Relaxed structures from a DFT study of a Si vacancy near the interface of HfO2 on Si(001)

They can include metastable forms and reference structures, such as a clean host or a free molecule. Learned potentials proposed many of the starting structures, and made any amorphous part.

A periodic cell (H4Hf39O90Si103, charge -2), relaxed in r2SCAN:
236
Lattice="10.8885 0 0 0 10.8885 0 -0.3885 -0.5417 31.6355" pbc="T T T"
O 6.596 9.591 0
O 1.428 9.323 0.157
O 1.273 4.133 0.276
Si 7.71 8.363 0.399
Si 0.235 10.427 0.414
Si 5.53 10.762 0.544
Si 2.461 3.025 0.559
Si 5.911 4.917 0.739
Si 0.044 5.155 0.666
Si 2.494 8.205 0.715
Si 7.544 3.131 0.797
Si 1.298 1.27 1.711
Si 9.418 9.42 1.734
Si 4.058 4.037 1.948
Si 6.768 6.755 1.909
Si 4.034 9.494 1.906
Si 6.685 1.316 1.993
Si 9.394 3.994 1.979
Si 1.231 6.713 1.986
Si 2.63 -0.025 3.219
Si 10.807 2.559 3.205
Si 8.14 10.802 3.211
Si 2.67 5.388 3.303
Si 8.123 5.437 3.338
Si 5.363 8.085 3.265
Si 10.721 8.098 3.252
Si 5.299 2.626 3.364
Si 9.468 1.25 4.631
Si 1.281 3.964 4.594
Si 6.712 4.03 4.648
Si 6.755 9.444 4.602
Si 1.245 9.477 4.58
Si 3.952 1.265 4.694
Si 3.999 6.752 4.67
Si 9.463 6.753 4.713
Si 5.374 -0.101 5.987
Si 10.806 -0.092 6.02
Si 2.607 2.638 6.037
Si 8.086 2.63 5.978
Si -0.058 5.338 5.995
Si 5.354 5.374 6.034
Si 2.607 8.115 5.981
Si 8.069 8.093 6.039
Si 1.274 1.263 7.406
Si 6.719 1.273 7.37
Si 3.991 3.998 7.396
Si 9.453 3.975 7.352
Si 1.275 6.725 7.367
Si 6.729 6.705 7.413
Si 4.005 9.436 7.353
Si 9.424 9.457 7.396
Si 2.676 -0.092 8.744
Si -0.107 2.619 8.749
Si 2.629 5.368 8.749
Si 5.356 8.086 8.739
Si 10.779 8.074 8.734
Si 8.059 -0.078 8.774
Si 5.359 2.624 8.761
Si 8.095 5.298 8.754
Si 9.427 1.283 10.145
Si 1.257 3.988 10.102
Si 4.015 6.717 10.102
Si 9.413 6.708 10.103
Si 6.676 9.449 10.147
Si 1.266 9.455 10.07
Si 4.034 1.249 10.16
Si 6.758 3.914 10.167
Si 2.623 8.091 11.418
Si -0.112 -0.12 11.456
Si 2.616 2.617 11.467
Si 5.385 5.337 11.451
Si -0.101 5.355 11.464
Si 8.067 8.078 11.465
Si 5.423 -0.047 11.614
Si 8.057 2.508 11.637
Si 1.202 1.305 12.844
Si 4.068 3.922 12.79
Si 1.344 6.68 12.78
Si 3.919 9.463 12.822
Si 9.312 9.537 12.803
Si 9.416 4.02 12.856
Si 6.665 6.732 12.855
Si 6.947 0.984 13.314
Si -0.135 8.112 13.916
Si 2.749 5.335 14.141
Si 2.569 -0.027 14.218
Si 5.391 2.584 14.229
Si 8.019 5.357 14.236
Si 5.269 8.127 14.194
Si -0.136 2.683 14.258
Si 6.669 9.916 14.865
Si 8.969 1.313 15.025
Si 9.429 6.856 15.382
Si 1.069 9.475 15.403
Si 3.912 1.369 15.627
Si 1.281 4.149 15.55
Si 6.595 4.05 15.662
Si 3.912 6.776 15.652
Si 8.038 8.556 16.202
Si 10.194 -0.16 16.375
Si 1.946 7.697 16.644
Si 5.531 0.031 16.701
Si 0.289 5.967 16.697
Si 7.69 2.296 16.769
Si 2.888 3.069 16.916
Si 5.137 5.269 17.086
O 6.886 7.915 17.133
O 9.104 9.59 17.101
O 6.634 1.11 17.351
O 4.039 4.089 17.661
O 10.521 0.529 17.879
O 4.998 9.916 17.941
H 8.436 2.77 17.964
H 2.159 8.072 18.062
O -0.016 5.48 18.222
O 2.373 2.426 18.351
O 5.804 5.864 18.483
Hf 5.967 8.064 18.914
Hf 9.202 10.264 19.178
Hf 0.936 1.419 19.36
O 7.7 9.009 19.351
O 3.896 7.92 19.543
O 1.632 10.334 19.461
Hf 3.644 10.021 19.626
O 10.534 2.874 19.742
O 8.05 0.897 19.841
O 8.546 6.198 19.801
O 4.263 1.095 19.906
Hf 10.078 4.895 19.913
O 5.913 3.051 19.985
Hf 3.866 3.207 20.064
O 10.086 8.789 20.213
O 2.425 4.599 20.441
Hf 6.784 5.022 20.37
O 8.448 3.812 20.581
O 5.446 9.785 20.581
O 10.451 0.409 20.702
Hf 6.196 0.961 20.695
O 6.487 7.207 20.702
O 2.01 1.987 21.013
O 4.766 5.112 20.965
Hf 3.297 6.647 21.069
Hf 8.357 7.892 21.11
Hf 9.172 2.046 21.293
Hf 0.806 9.603 21.395
O 0.297 5.287 21.511
O 1.464 7.668 21.526
O 2.89 10.103 21.567
O 7.579 9.895 21.861
O 7.286 1.975 22.112
O 3.966 2.933 22.156
Hf 1.63 3.812 22.22
O 4.364 7.694 22.285
O 6.843 4.998 22.428
O 9.087 6.369 22.378
O -0.272 2.83 22.516
O 5.218 0.533 22.589
Hf 3.177 0.915 22.641
Hf 5.665 9.122 22.67
O 10.115 8.742 22.774
O 2.997 5.451 22.89
Hf 0.112 6.772 22.949
Hf 4.974 4.542 23.144
O 0.993 -0.274 23.231
O 7.365 7.978 23.24
O 9.154 0.783 23.379
O 1.996 2.251 23.628
Hf 8.574 9.758 23.675
Hf 0.162 1.484 24.032
Hf 6.767 1.513 24.017
O 0.818 5.046 24.021
Hf 7.774 6.028 23.971
O 5.976 3.265 24.293
O 1.595 7.723 24.303
O 3.274 -0.235 24.411
O 6.598 10.381 24.394
O 5.663 5.995 24.482
O 4.93 8.581 24.71
O 9.883 6.663 24.801
Hf 2.579 5.975 24.898
O 3.617 4.219 25.064
O 8.492 4.424 25.171
Hf 1.617 9.596 25.159
O 0.193 2.857 25.498
O 5.092 1.38 25.56
O 7.939 1.52 25.736
Hf 10.456 4.799 25.721
O 8.79 9.609 25.671
O 0.697 0.411 25.752
O 7.594 7.021 25.838
Hf 4.787 10.293 25.796
Hf 5.619 7.261 26.074
Hf 4.309 2.988 26.413
O 1.36 5.617 26.496
O 3.606 6.8 26.475
Hf 9.367 7.77 26.53
O 0.296 8.728 26.661
O 3.042 9.461 26.675
Hf 7.738 3.294 26.813
O 5.879 4.189 26.866
O 6.177 9.209 27.013
Hf 7.96 -0.117 27.272
Hf 0.424 1.821 27.319
O 2.437 2.686 27.339
O 9.723 3.375 27.322
O 9.861 5.989 27.484
O 9.783 0.476 27.842
O 4.446 0.335 27.915
O 7.085 1.723 28.009
Hf 2.239 6.59 28.069
O 6.015 6.756 28.129
O 8.858 8.881 28.192
O 1.395 0.194 28.501
Hf 3.061 9.882 28.625
O 4.679 2.95 28.732
O 7.78 4.351 28.707
O 3.607 5.268 28.707
Hf -0.12 9.701 28.659
Hf 5.792 4.886 28.867
O 1.611 8.403 28.902
Hf 10.013 4.601 29.004
O 6.932 -0.432 29.133
O 0.457 2.935 29.081
Hf 2.433 3.578 29.174
O 1.127 5.318 29.159
Hf 6.378 8.497 29.189
Hf 5.598 1.162 29.267
O 4.417 8.626 29.358
O 7.507 7.357 30.488
O 10.26 10.162 30.524
O 2.765 2.367 30.721
O 4.696 0.179 30.842
O 5.417 4.784 30.803
O 9.797 5.042 30.93
H 7.358 2.208 30.963
H 2.741 6.977 31.187

A periodic cell (H4Hf39O90Si103, charge -1, net moment 1 μB), relaxed in r2SCAN:
236
Lattice="10.8885 0 0 0 10.8885 0 -0.3885 -0.5417 31.6355" pbc="T T T"
O 1.375 9.309 0.171
O 1.233 4.119 0.281
Si 7.673 8.353 0.387
Si 0.201 10.436 0.414
Si 2.441 3.035 0.549
Si 5.423 10.706 0.464
Si 5.871 4.928 0.734
Si 0.014 5.15 0.666
Si 2.439 8.184 0.711
Si 7.493 3.131 0.767
Si 1.277 1.272 1.697
Si 9.369 9.431 1.715
Si 6.602 1.293 1.902
Si 4.019 4.053 1.944
Si 6.738 6.754 1.905
Si 3.982 9.468 1.898
Si 9.351 3.983 1.956
Si 1.186 6.703 1.991
Si 2.596 -0.027 3.203
Si 10.775 2.557 3.182
Si 10.671 8.106 3.23
Si 8.073 10.809 3.169
Si 5.262 2.613 3.318
Si 2.631 5.39 3.303
Si 8.091 5.429 3.321
Si 5.328 8.078 3.255
Si 9.421 1.249 4.596
Si 1.244 3.961 4.579
Si 6.676 4.012 4.61
Si 6.715 9.445 4.584
Si 1.203 9.477 4.553
Si 3.924 1.264 4.666
Si 3.965 6.75 4.661
Si 9.426 6.755 4.689
Si 8.052 2.632 5.95
Si 5.34 -0.096 5.965
Si 10.769 -0.088 5.991
Si 2.583 2.638 6.011
Si 10.796 5.347 5.969
Si 5.32 5.353 6.003
Si 2.565 8.122 5.953
Si 8.032 8.088 6.018
Si 6.691 1.274 7.344
Si 9.413 3.993 7.319
Si 1.248 6.723 7.339
Si 3.955 9.447 7.321
Si 1.25 1.27 7.376
Si 3.966 3.988 7.382
Si 6.687 6.686 7.379
Si 9.393 9.456 7.366
Si 2.661 -0.068 8.735
Si 8.033 -0.079 8.743
Si 10.762 2.65 8.693
Si 8.045 5.285 8.743
Si 2.602 5.368 8.723
Si 5.296 8.07 8.676
Si 10.754 8.074 8.7
Si 5.339 2.613 8.75
Si 1.26 9.445 10.029
Si 9.409 1.323 10.075
Si 1.236 3.991 10.076
Si 3.982 6.716 10.077
Si 9.401 6.688 10.06
Si 6.612 9.428 10.062
Si 4.058 1.232 10.18
Si 6.733 3.879 10.182
Si -0.095 -0.053 11.36
Si 2.604 2.622 11.435
Si 5.353 5.338 11.424
Si -0.128 5.358 11.443
Si 7.981 8.039 11.365
Si 2.602 8.105 11.402
Si 5.477 -0.085 11.629
Si 8.063 2.472 11.654
Si 9.202 9.624 12.572
Si 1.201 6.803 12.746
Si 1.201 1.316 12.82
Si 3.945 4.025 12.761
Si 9.402 4.02 12.835
Si 6.635 6.722 12.832
Si 3.917 9.461 12.799
Si 7.535 0.431 13.23
Si 10.599 8.247 13.94
Si 2.629 5.433 14.13
Si 2.56 -0.033 14.188
Si -0.126 2.699 14.23
Si 5.243 2.745 14.238
Si 8.01 5.364 14.209
Si 5.239 8.099 14.177
Si 6.673 9.799 14.945
Si 9.05 1.286 15.065
Si 9.419 6.83 15.397
Si 1.073 9.481 15.409
Si 3.925 1.337 15.592
Si 1.291 4.123 15.551
Si 6.597 4.061 15.64
Si 3.905 6.761 15.653
Si 8.052 8.485 16.301
Si 10.23 -0.192 16.448
Si 1.946 7.68 16.643
Si 5.545 0.017 16.707
Si 7.69 2.281 16.728
Si 0.3 5.93 16.707
Si 2.915 3.03 16.919
Si 5.146 5.257 17.111
O 9.124 9.56 17.145
O 6.878 7.859 17.201
O 6.63 1.122 17.323
O 4.051 4.064 17.639
O 10.521 0.525 17.925
H 8.463 2.77 17.898
O 4.99 9.927 17.937
H 2.114 8.106 18.052
O -0.04 5.486 18.229
O 2.372 2.409 18.344
O 5.772 5.849 18.517
Hf 5.959 8.062 18.981
Hf 9.204 10.271 19.236
Hf 0.95 1.433 19.406
O 7.705 9.012 19.377
O 1.638 10.341 19.485
O 3.888 7.929 19.555
Hf 3.647 10.036 19.654
O 10.541 2.883 19.762
O 8.545 6.195 19.825
O 8.052 0.916 19.863
O 4.286 1.1 19.915
Hf 10.082 4.901 19.948
O 5.932 3.055 20.012
Hf 3.887 3.208 20.124
O 10.092 8.792 20.253
Hf 6.795 5.014 20.414
O 2.441 4.601 20.462
O 8.463 3.814 20.621
O 5.459 9.778 20.59
O 10.457 0.417 20.734
Hf 6.206 0.956 20.735
O 6.492 7.197 20.735
O 2.03 1.995 21.039
O 4.779 5.111 21.009
Hf 3.307 6.656 21.103
Hf 8.363 7.896 21.145
Hf 9.18 2.048 21.339
Hf 0.821 9.613 21.433
O 0.314 5.302 21.532
O 1.482 7.679 21.552
O 2.907 10.108 21.588
O 7.595 9.908 21.874
O 7.287 1.977 22.155
O 3.989 2.927 22.192
Hf 1.641 3.829 22.253
O 4.378 7.709 22.308
O 9.107 6.378 22.397
O -0.256 2.846 22.539
O 6.862 4.984 22.467
O 5.219 0.516 22.615
Hf 3.174 0.905 22.694
Hf 5.679 9.136 22.71
O 10.144 8.76 22.81
O 3.009 5.468 22.912
Hf 0.131 6.79 22.977
O 1.034 -0.234 23.241
Hf 4.982 4.554 23.183
O 7.388 7.987 23.249
O 9.184 0.793 23.386
O 2.012 2.275 23.657
Hf 8.592 9.775 23.701
O 0.839 5.064 24.045
Hf 7.804 6.034 23.997
Hf 0.18 1.5 24.062
Hf 6.769 1.517 24.064
O 1.612 7.751 24.327
O 5.95 3.265 24.355
O 6.635 10.385 24.409
O 3.287 -0.228 24.456
O 5.695 6.009 24.5
O 4.95 8.602 24.737
O 9.909 6.677 24.823
Hf 2.595 6.01 24.928
O 3.634 4.255 25.075
O 8.52 4.435 25.199
Hf 1.643 9.605 25.228
O 0.225 2.876 25.524
O 5.114 1.364 25.588
Hf 10.489 4.819 25.75
O 8.829 9.628 25.693
O 0.709 0.421 25.774
O 7.966 1.532 25.754
O 7.627 7.048 25.841
Hf 4.782 10.294 25.858
Hf 5.651 7.273 26.089
Hf 4.357 3.014 26.396
O 1.388 5.664 26.529
O 3.637 6.836 26.485
Hf 9.39 7.785 26.557
O 0.326 8.732 26.707
Hf 7.78 3.301 26.842
O 3.047 9.502 26.752
O 5.921 4.199 26.884
O 6.212 9.216 27.035
Hf 7.991 -0.118 27.303
Hf 0.462 1.837 27.344
O 2.486 2.704 27.338
O 9.76 3.393 27.348
O 9.878 6.005 27.504
O 4.486 0.333 27.937
O 9.808 0.501 27.86
O 7.098 1.717 28.024
Hf 2.302 6.65 28.104
O 6.086 6.746 28.117
O 8.88 8.904 28.209
O 1.425 0.222 28.533
O 4.717 2.957 28.75
O 7.812 4.342 28.735
O 3.655 5.29 28.693
Hf -0.081 9.725 28.677
Hf 3.113 9.924 28.755
Hf 5.836 4.894 28.88
Hf 10.067 4.627 29.019
O 1.638 8.452 28.965
O 0.51 2.969 29.09
O 6.937 -0.433 29.175
Hf 2.487 3.61 29.164
O 1.177 5.358 29.175
Hf 6.381 8.487 29.186
Hf 5.623 1.172 29.281
O 4.401 8.5 29.278
O 7.505 7.342 30.485
O 10.248 10.196 30.529
O 4.514 0.019 30.709
O 2.786 2.403 30.731
O 5.392 4.815 30.807
H 7.308 2.237 30.923
O 9.793 5.073 30.933
H 2.693 6.963 31.183
O 6.137 9.008 31.59

A periodic cell (H4Hf39O90Si103, charge -1, net moment 1 μB), relaxed in r2SCAN:
236
Lattice="10.8885 0 0 0 10.8885 0 -0.3885 -0.5417 31.6355" pbc="T T T"
O 6.574 9.59 0
O 1.402 9.326 0.165
O 1.247 4.132 0.288
Si 7.694 8.371 0.403
Si 0.217 10.439 0.414
Si 5.493 10.755 0.521
Si 2.446 3.038 0.559
Si 5.891 4.93 0.737
Si 0.025 5.162 0.666
Si 2.469 8.207 0.715
Si 7.518 3.14 0.791
Si 1.282 1.28 1.707
Si 9.396 9.435 1.734
Si 4.037 4.055 1.948
Si 6.748 6.764 1.909
Si 4.008 9.498 1.903
Si 6.647 1.321 1.971
Si 9.369 4.002 1.973
Si 1.206 6.719 1.987
Si 2.609 -0.016 3.213
Si 10.785 2.569 3.195
Si 10.697 8.111 3.247
Si 8.108 10.817 3.201
Si 2.646 5.399 3.303
Si 8.101 5.445 3.334
Si 5.34 8.094 3.261
Si 5.275 2.635 3.353
Si 9.44 1.264 4.62
Si 1.257 3.974 4.587
Si 6.689 4.038 4.638
Si 1.222 9.488 4.571
Si 6.728 9.456 4.596
Si 3.929 1.276 4.685
Si 3.975 6.765 4.665
Si 9.44 6.764 4.705
Si 5.348 -0.088 5.98
Si 10.779 -0.08 6.006
Si 2.583 2.649 6.027
Si 8.063 2.646 5.971
Si 5.329 5.383 6.023
Si 10.808 5.352 5.987
Si 2.581 8.128 5.973
Si 8.043 8.102 6.028
Si 9.428 3.997 7.345
Si 3.973 9.45 7.345
Si 1.242 1.278 7.392
Si 6.697 1.285 7.357
Si 3.967 4.009 7.385
Si 1.253 6.736 7.359
Si 6.701 6.716 7.401
Si 9.4 9.466 7.381
Si 2.641 -0.074 8.733
Si 5.337 2.635 8.744
Si 10.758 2.641 8.735
Si 8.063 5.314 8.749
Si 2.606 5.378 8.739
Si 5.322 8.093 8.723
Si 10.752 8.086 8.722
Si 8.038 -0.069 8.757
Si 4.002 1.266 10.137
Si 9.393 1.307 10.123
Si 1.234 4.003 10.093
Si 3.989 6.724 10.093
Si 9.397 6.718 10.096
Si 1.243 9.456 10.061
Si 6.638 9.467 10.119
Si 6.73 3.922 10.157
Si -0.103 -0.049 11.432
Si 5.36 5.342 11.439
Si 2.598 8.098 11.411
Si 7.986 8.064 11.443
Si 2.601 2.634 11.453
Si -0.131 5.357 11.461
Si 5.37 -0.048 11.58
Si 8.032 2.516 11.628
Si 9.409 9.432 12.679
Si 4.039 3.941 12.782
Si 1.318 6.685 12.767
Si 3.899 9.456 12.815
Si 1.214 1.326 12.853
Si 9.403 4.013 12.856
Si 6.634 6.715 12.865
Si 6.869 0.987 13.238
Si -0.124 8.095 13.984
Si 2.728 5.348 14.147
Si 2.568 -0.032 14.216
Si 5.365 2.598 14.219
Si 8.014 5.351 14.232
Si 5.247 8.12 14.19
Si -0.129 2.693 14.258
Si 6.677 9.89 14.828
Si 9.026 1.271 14.992
Si 9.419 6.827 15.416
Si 1.095 9.475 15.439
Si 3.923 1.351 15.618
Si 1.293 4.135 15.556
Si 6.614 4.026 15.652
Si 3.918 6.761 15.655
Si 8.045 8.548 16.221
Si 10.219 -0.163 16.405
Si 5.551 0.014 16.689
Si 7.727 2.255 16.728
Si 0.301 5.941 16.72
Si 1.961 7.675 16.667
Si 2.905 3.047 16.925
Si 5.157 5.25 17.088
O 6.868 7.926 17.122
O 9.104 9.594 17.099
O 6.656 1.095 17.315
O 4.052 4.077 17.64
O 10.53 0.52 17.901
H 8.491 2.721 17.913
O 5.003 9.913 17.917
H 2.157 8.052 18.084
O -0.003 5.464 18.239
O 2.379 2.414 18.35
O 5.816 5.856 18.475
Hf 5.974 8.057 18.933
Hf 9.211 10.26 19.202
O 7.717 8.994 19.345
Hf 0.952 1.418 19.388
O 3.908 7.915 19.539
O 1.644 10.328 19.465
Hf 3.655 10.021 19.634
O 8.058 0.895 19.844
O 10.543 2.867 19.751
O 8.555 6.184 19.802
O 4.285 1.088 19.896
Hf 10.087 4.886 19.94
O 5.932 3.045 19.988
Hf 3.886 3.198 20.101
O 10.098 8.781 20.226
Hf 6.8 5.008 20.387
O 2.44 4.588 20.451
O 8.462 3.801 20.604
O 5.467 9.772 20.568
O 10.462 0.402 20.713
Hf 6.209 0.948 20.709
O 6.499 7.192 20.703
O 2.031 1.979 21.026
O 4.781 5.101 20.974
Hf 3.312 6.642 21.081
Hf 8.367 7.884 21.119
Hf 9.183 2.033 21.317
Hf 0.823 9.596 21.408
O 0.317 5.285 21.525
O 1.482 7.663 21.532
O 2.91 10.095 21.569
O 7.597 9.89 21.856
O 7.291 1.964 22.127
O 3.991 2.918 22.173
Hf 1.644 3.813 22.239
O 4.382 7.692 22.287
O 6.859 4.988 22.439
O 9.105 6.366 22.378
O -0.256 2.829 22.523
O 5.224 0.509 22.591
Hf 3.181 0.897 22.667
Hf 5.68 9.121 22.683
O 10.139 8.745 22.787
O 3.015 5.451 22.897
Hf 0.129 6.774 22.961
O 1.025 -0.262 23.228
Hf 4.989 4.539 23.162
O 7.384 7.976 23.236
O 9.177 0.779 23.373
O 2.011 2.254 23.642
Hf 8.59 9.757 23.682
Hf 0.178 1.483 24.044
Hf 6.775 1.509 24.036
O 0.836 5.046 24.029
Hf 7.795 6.025 23.98
O 5.984 3.264 24.317
O 1.61 7.725 24.309
O 3.286 -0.242 24.428
O 6.622 10.375 24.395
O 5.685 5.995 24.486
O 4.947 8.583 24.716
O 9.899 6.662 24.805
Hf 2.595 5.98 24.909
O 3.634 4.224 25.066
O 8.51 4.424 25.177
Hf 1.632 9.59 25.185
O 0.211 2.857 25.507
O 5.106 1.369 25.56
O 7.959 1.52 25.737
Hf 10.474 4.799 25.73
O 8.815 9.611 25.675
O 0.707 0.406 25.758
O 7.614 7.026 25.836
Hf 4.795 10.287 25.815
Hf 5.638 7.259 26.079
Hf 4.33 2.989 26.409
O 1.377 5.626 26.506
O 3.624 6.808 26.478
Hf 9.383 7.77 26.538
O 0.316 8.722 26.677
O 3.052 9.466 26.7
Hf 7.756 3.295 26.819
O 5.896 4.189 26.872
O 6.197 9.206 27.018
Hf 7.979 -0.12 27.279
Hf 0.442 1.822 27.328
O 2.459 2.687 27.338
O 9.739 3.376 27.329
O 9.873 5.989 27.488
O 9.798 0.479 27.847
O 4.465 0.331 27.915
O 7.095 1.718 28.006
Hf 2.261 6.606 28.078
O 6.045 6.751 28.125
O 8.873 8.883 28.196
O 1.409 0.2 28.513
O 4.695 2.949 28.74
O 7.794 4.345 28.713
O 3.626 5.274 28.701
Hf -0.103 9.705 28.668
Hf 3.082 9.892 28.661
Hf 5.81 4.886 28.87
O 1.626 8.416 28.925
Hf 10.034 4.606 29.007
O 6.942 -0.434 29.143
O 0.479 2.944 29.083
Hf 2.456 3.587 29.168
O 1.147 5.328 29.165
Hf 6.388 8.493 29.185
Hf 5.612 1.162 29.266
O 4.423 8.591 29.34
O 7.508 7.361 30.497
O 10.25 10.179 30.526
O 2.767 2.389 30.732
O 4.643 0.14 30.802
O 5.407 4.8 30.804
O 9.791 5.057 30.927
H 7.335 2.221 30.957
H 2.721 6.979 31.19

A periodic cell (H4Hf39O90Si103), relaxed in r2SCAN:
236
Lattice="10.8885 0 0 0 10.8885 0 -0.3885 -0.5417 31.6355" pbc="T T T"
O 1.346 9.326 0.186
O 1.204 4.135 0.3
Si 7.653 8.384 0.406
Si 0.179 10.459 0.419
Si 5.391 10.723 0.461
Si 2.421 3.062 0.562
Si 5.849 4.956 0.737
Si 10.878 5.174 0.668
Si 2.412 8.203 0.724
Si 7.462 3.155 0.78
Si 1.252 1.298 1.704
Si 9.344 9.468 1.734
Si 6.555 1.322 1.91
Si 6.71 6.782 1.915
Si 3.951 9.495 1.905
Si 9.321 4.013 1.96
Si 3.993 4.089 1.957
Si 1.153 6.727 2.004
Si 2.566 -0.001 3.211
Si 8.033 -0.041 3.179
Si 10.744 2.586 3.184
Si 10.644 8.133 3.246
Si 5.228 2.647 3.336
Si 2.599 5.42 3.316
Si 8.062 5.457 3.329
Si 5.296 8.108 3.261
Si 9.377 1.298 4.604
Si 1.206 3.99 4.587
Si 6.645 4.051 4.626
Si 1.175 9.507 4.568
Si 6.68 9.475 4.593
Si 3.885 1.293 4.678
Si 3.93 6.787 4.67
Si 9.394 6.781 4.702
Si 5.307 -0.065 5.976
Si 10.713 -0.061 5.982
Si 2.534 2.662 6.018
Si 8.026 2.69 5.978
Si 5.287 5.397 6.013
Si 10.765 5.375 5.987
Si 7.994 8.114 6.025
Si 2.539 8.153 5.977
Si 6.668 1.306 7.342
Si 3.934 9.477 7.347
Si 1.167 1.301 7.367
Si 3.924 4.026 7.368
Si 9.377 4.059 7.373
Si 6.653 6.728 7.403
Si 1.213 6.755 7.356
Si 9.355 9.478 7.371
Si 2.563 -0.053 8.7
Si 8.004 -0.051 8.746
Si 5.31 2.659 8.716
Si 10.705 2.673 8.73
Si 2.571 5.395 8.727
Si 5.288 8.11 8.724
Si 10.706 8.1 8.718
Si 8.023 5.385 8.811
Si 1.203 9.455 10.047
Si 3.923 1.308 10.058
Si 9.366 1.31 10.118
Si 1.184 4.036 10.077
Si 3.959 6.733 10.083
Si 6.623 9.478 10.117
Si 6.686 3.93 10.165
Si 9.357 6.825 10.184
Si -0.087 -0.012 11.42
Si 2.594 2.688 11.41
Si 5.35 5.383 11.437
Si 2.538 8.078 11.393
Si 5.203 -0.091 11.456
Si 10.7 5.365 11.463
Si 7.977 2.483 11.629
Si 8.007 8.263 11.603
Si 1.273 1.334 12.797
Si 3.977 4.015 12.758
Si 9.368 3.978 12.85
Si 1.232 6.716 12.764
Si 3.835 9.421 12.796
Si 6.652 6.75 12.857
Si 9.422 9.779 12.953
Si 6.547 0.989 13.054
Si -0.139 8.161 14.029
Si 2.653 5.37 14.143
Si 2.56 -0.051 14.22
Si -0.111 2.634 14.183
Si 5.255 2.634 14.186
Si 8.017 5.351 14.214
Si 5.224 8.105 14.157
Si 9.265 0.887 14.783
Si 6.641 9.887 14.783
Si 9.418 6.822 15.417
Si 1.21 9.371 15.508
Si 3.903 1.337 15.619
Si 6.675 3.929 15.586
Si 1.264 4.082 15.551
Si 3.971 6.689 15.639
Si 8.047 8.543 16.224
Si 7.81 2.019 16.417
Si 10.358 10.591 16.475
Si 5.535 -0.022 16.658
Si 0.294 5.893 16.726
Si 2.034 7.551 16.711
Si 2.901 3.022 16.935
Si 5.228 5.169 17.074
O 6.832 7.959 17.088
O 9.133 9.551 17.106
O 6.736 1.008 17.191
H 8.828 2.387 17.438
O 4.071 4.049 17.596
O 10.572 0.472 17.921
O 4.994 9.915 17.898
H 2.183 7.927 18.133
O -0.014 5.426 18.239
O 2.38 2.413 18.36
O 5.857 5.822 18.445
Hf 5.985 8.042 18.946
Hf 9.214 10.258 19.231
O 7.732 8.973 19.333
Hf 0.977 1.412 19.428
O 3.936 7.911 19.544
O 1.666 10.318 19.482
Hf 3.677 10.022 19.657
O 8.065 0.903 19.842
O 10.551 2.85 19.752
O 8.577 6.166 19.812
O 4.314 1.084 19.893
O 5.956 3.038 19.998
Hf 10.106 4.871 19.97
Hf 3.912 3.19 20.148
O 10.107 8.778 20.246
Hf 6.825 4.989 20.409
O 2.462 4.58 20.468
O 8.485 3.788 20.627
O 5.499 9.763 20.564
O 10.472 0.393 20.727
Hf 6.227 0.939 20.733
O 6.517 7.166 20.691
O 2.057 1.972 21.048
O 4.804 5.092 20.985
Hf 3.339 6.641 21.104
Hf 8.381 7.873 21.13
Hf 9.202 2.019 21.346
Hf 0.846 9.593 21.432
O 0.344 5.287 21.542
O 1.512 7.662 21.544
O 2.941 10.086 21.584
O 7.633 9.889 21.847
O 7.306 1.954 22.154
O 4.019 2.909 22.198
Hf 1.668 3.821 22.268
O 4.419 7.695 22.297
O 9.134 6.369 22.386
O -0.231 2.831 22.53
O 6.885 4.976 22.459
O 5.234 0.489 22.605
Hf 3.187 0.879 22.708
Hf 5.706 9.132 22.707
O 10.184 8.752 22.81
O 3.043 5.46 22.91
Hf 0.159 6.781 22.979
O 1.07 -0.232 23.224
Hf 5.012 4.543 23.187
O 7.411 7.975 23.226
O 9.214 0.778 23.372
O 2.036 2.266 23.665
Hf 8.619 9.761 23.691
O 0.868 5.052 24.046
Hf 7.832 6.026 23.993
Hf 0.203 1.49 24.064
Hf 6.79 1.504 24.069
O 1.637 7.741 24.325
O 5.978 3.258 24.358
O 6.671 10.37 24.389
O 3.304 -0.244 24.463
O 5.723 5.999 24.497
O 4.977 8.598 24.732
O 9.932 6.668 24.817
Hf 2.621 6.001 24.932
O 3.66 4.245 25.073
O 8.541 4.43 25.196
Hf 1.662 9.589 25.242
O 0.244 2.867 25.524
O 5.136 1.349 25.578
O 7.992 1.525 25.748
O 8.86 9.622 25.684
O 0.726 0.409 25.772
Hf 10.512 4.811 25.751
O 7.652 7.05 25.827
Hf 4.794 10.282 25.865
Hf 5.676 7.265 26.084
Hf 4.375 3 26.395
O 1.41 5.662 26.53
O 3.661 6.834 26.483
Hf 9.413 7.78 26.555
O 0.352 8.719 26.716
Hf 7.798 3.297 26.84
O 3.064 9.495 26.762
O 5.934 4.188 26.887
O 6.235 9.211 27.03
Hf 8.012 -0.126 27.298
Hf 0.481 1.831 27.346
O 2.507 2.697 27.339
O 9.777 3.388 27.347
O 9.895 5.998 27.5
O 4.502 0.33 27.933
O 9.827 0.494 27.858
O 7.109 1.708 28.012
Hf 2.323 6.655 28.104
O 6.116 6.74 28.111
O 8.899 8.899 28.205
O 1.439 0.22 28.539
O 7.826 4.334 28.734
O 3.673 5.291 28.687
Hf -0.065 9.723 28.687
O 4.733 2.953 28.762
Hf 3.131 9.926 28.773
Hf 5.851 4.89 28.881
Hf 10.086 4.625 29.017
O 1.655 8.456 28.98
O 0.528 2.97 29.088
O 6.952 -0.439 29.176
Hf 2.505 3.614 29.162
O 1.196 5.361 29.175
Hf 6.394 8.483 29.179
Hf 5.642 1.167 29.275
O 4.416 8.488 29.269
O 7.501 7.367 30.51
O 10.237 10.212 30.53
O 4.488 0.013 30.69
O 2.78 2.433 30.753
O 5.39 4.836 30.809
H 7.279 2.253 30.939
O 9.788 5.092 30.925
H 2.671 6.977 31.204
O 6.118 9.033 31.614
